Relaxed surfaces of Ti2AuN (P63/mmc)

Miller indices refer to the conventional cell with roughly a = 3.0 Å, c = 13.2 Å. A slab's termination, or an adsorbate's site, needn't be the most stable one. Unless it was free, the lattice is the bulk crystal's, which may come from another functional.

A (0001) slab with Au beyond the crystal's formula (Au3N2Ti4), relaxed in r2SCAN:
9
Lattice="3.0239 0 0 -1.5119 2.6187 0 0 0 28.1721" pbc="T T F"
Au 1.512 0.873 7.44
Ti 0 1.746 9.573
N 0 0 10.716
Ti 1.512 0.873 11.838
Au 0 1.746 14.086
Ti 1.512 0.873 16.334
N 0 0 17.457
Ti 0 1.746 18.599
Au 1.512 0.873 20.732
